Relaxed structures: C2/c BiVO4(010) on Fm-3m SrO(100)

1 cell of BiVO4(010) on 2 of SrO(100), with [101] along [001]; the film is strained by +0.8% and +0.6% in the plane and −0.3% along its normal. The learned potential PET-MAD placed the film on the substrate, for up to three pairs of terminations. DFT then relaxed up to 6 Å on each side of the interface, with the rest of the substrate held and the rest of the film rigid, and the same atoms of each slab alone.

The interface (8 Bi, 46 O, 14 Sr and 8 V atoms), relaxed in r2SCAN+rVV10:
76
Lattice="3.6408 3.6408 0 -3.6408 3.6408 0 0 0 53.76" pbc="T T F"
Sr 0 0 7.19
Sr 0 3.641 7.19
O -1.822 5.457 7.261
O 1.819 5.457 7.261
O -0.001 0.001 9.741
Sr -1.82 1.822 9.74
Sr 1.821 1.822 9.74
O -0.001 3.642 9.741
Sr 0 0 12.321
O -1.82 1.82 12.321
O 1.82 1.82 12.321
Sr 0 3.641 12.321
O 0 0 14.896
Sr -1.82 1.82 14.896
Sr 1.82 1.82 14.896
O 0 3.641 14.896
Sr 0 0 17.47
O -1.82 1.82 17.47
O 1.82 1.82 17.47
Sr 0 3.641 17.47
Sr -1.813 1.813 20.028
Sr 1.812 1.82 20.019
O -3.629 3.63 20.043
O -0.013 3.656 20.075
O 1.766 1.911 22.335
Sr 0.001 3.642 22.691
Sr -0.01 7.235 22.687
O -1.757 1.796 23.067
O -0.352 5.345 24.7
O 0.512 1.085 24.843
Bi 1.832 5.449 25.457
V -1.783 5.367 25.653
O 1.441 3.393 26.083
O -1.461 4.186 26.819
O 0.414 5.973 27.481
O -0.346 1.506 27.592
V -3.495 3.724 28.445
Bi 0.035 3.708 28.508
O 2.428 3.304 29.385
O -2.048 4.061 29.404
O -0.251 2.266 30.429
O 0.566 5.114 30.429
V -1.663 1.87 31.347
Bi -1.663 5.511 31.342
O -2.058 3.295 32.261
O 2.373 4.086 32.261
O 0.553 2.265 33.296
O -0.238 5.115 33.296
Bi -3.483 3.69 34.214
V 0.157 3.69 34.209
O -1.254 3.294 35.128
O 1.569 4.086 35.128
O 0.566 1.474 36.192
O -0.251 5.907 36.192
Bi -1.663 1.87 37.106
V -1.663 5.511 37.111
O 1.583 3.295 38.024
O -1.268 4.086 38.024
O -0.238 1.474 39.059
O 0.553 5.906 39.059
V -3.483 3.69 39.972
Bi 0.157 3.69 39.977
O 2.386 3.294 40.891
O -2.072 4.086 40.891
O -0.308 2.261 41.98
O 0.619 5.118 41.983
V -1.664 1.872 42.923
Bi -1.662 5.511 42.933
O -2.048 3.337 43.817
O 2.362 4.047 43.82
O 0.502 2.163 44.751
O -0.196 5.228 44.759
Bi -3.494 3.696 45.605
V 0.16 3.694 45.644
O -1.17 3.417 46.585
O 1.509 3.967 46.572

The strained slab of C2/c BiVO4(010) alone (8 Bi, 32 O and 8 V atoms), relaxed in r2SCAN+rVV10:
48
Lattice="3.6408 3.6408 0 -3.6408 3.6408 0 0 0 35.84" pbc="T T F"
O 0.735 1.549 6.964
O -0.249 5.771 7.095
Bi -1.802 1.912 8.012
V -1.674 5.52 7.972
O 1.536 3.429 8.806
O -1.392 4.014 8.912
O -0.266 1.514 9.821
O 0.516 5.864 9.799
V -3.498 3.708 10.701
Bi 0.125 3.686 10.697
O 2.42 3.298 11.623
O -2.142 4.081 11.654
O -0.272 2.265 12.733
O 0.545 5.114 12.733
Bi -1.684 5.51 13.647
V -1.684 1.869 13.652
O -2.079 3.294 14.565
O 2.352 4.085 14.565
O 0.532 2.265 15.6
O -0.258 5.114 15.6
Bi -3.504 3.689 16.518
V 0.137 3.689 16.513
O -1.275 3.293 17.432
O 1.548 4.085 17.432
O 0.545 1.473 18.496
O -0.272 5.906 18.496
Bi -1.684 1.869 19.41
V -1.684 5.51 19.415
O 1.562 3.294 20.328
O -1.288 4.085 20.328
O -0.258 1.473 21.363
O 0.532 5.905 21.363
V -3.504 3.689 22.277
Bi 0.137 3.689 22.282
O 2.366 3.293 23.195
O -2.092 4.085 23.195
O -0.329 2.26 24.284
O 0.598 5.117 24.288
V -1.684 1.871 25.227
Bi -1.682 5.51 25.238
O -2.069 3.336 26.121
O 2.342 4.046 26.125
O 0.482 2.162 27.056
O -0.217 5.227 27.063
Bi -3.515 3.696 27.91
V 0.139 3.693 27.948
O -1.191 3.417 28.89
O 1.489 3.966 28.877

The strained slab of C2/c BiVO4(010) alone (8 Bi, 32 O and 8 V atoms), relaxed in r2SCAN+rVV10:
48
Lattice="3.6408 3.6408 0 -3.6408 3.6408 0 0 0 35.84" pbc="T T F"
O 2.205 4.277 6.914
O -2.016 3.295 7.048
V -1.766 1.866 7.924
Bi -1.799 5.375 7.964
O 0.327 5.075 8.757
O -0.261 2.147 8.863
O 2.247 3.275 9.779
O -2.113 4.055 9.755
V -3.594 3.683 10.662
Bi 0.068 3.665 10.654
O -0.324 1.404 11.613
O 0.456 5.956 11.582
O 1.491 3.282 12.673
O -1.359 4.073 12.673
Bi -1.754 1.857 13.591
V -1.754 5.498 13.586
O 0.475 1.461 14.505
O -0.343 5.894 14.505
O -1.346 3.281 15.57
O 1.478 4.074 15.57
Bi -3.575 3.678 16.483
V 0.066 3.678 16.488
O 0.461 2.253 17.401
O -0.329 5.102 17.401
O -2.15 3.282 18.437
O 2.282 4.073 18.437
V -1.754 1.857 19.35
Bi -1.754 5.498 19.355
O -0.342 2.253 20.269
O 0.475 5.102 20.269
O 2.295 3.281 21.333
O -2.163 4.074 21.333
Bi 0.066 3.678 22.247
V -3.575 3.678 22.252
O -0.329 1.462 23.165
O 0.461 5.894 23.165
O 1.499 3.225 24.217
O -1.364 4.128 24.242
Bi -1.745 1.847 25.185
V -1.771 5.501 25.164
O 0.434 1.464 26.053
O -0.297 5.877 26.075
O 1.556 3.971 26.985
O -1.488 3.257 27.074
V 0.051 3.686 27.915
Bi 0.019 7.196 27.876
O -0.204 5.119 28.789
O 0.372 2.464 28.938
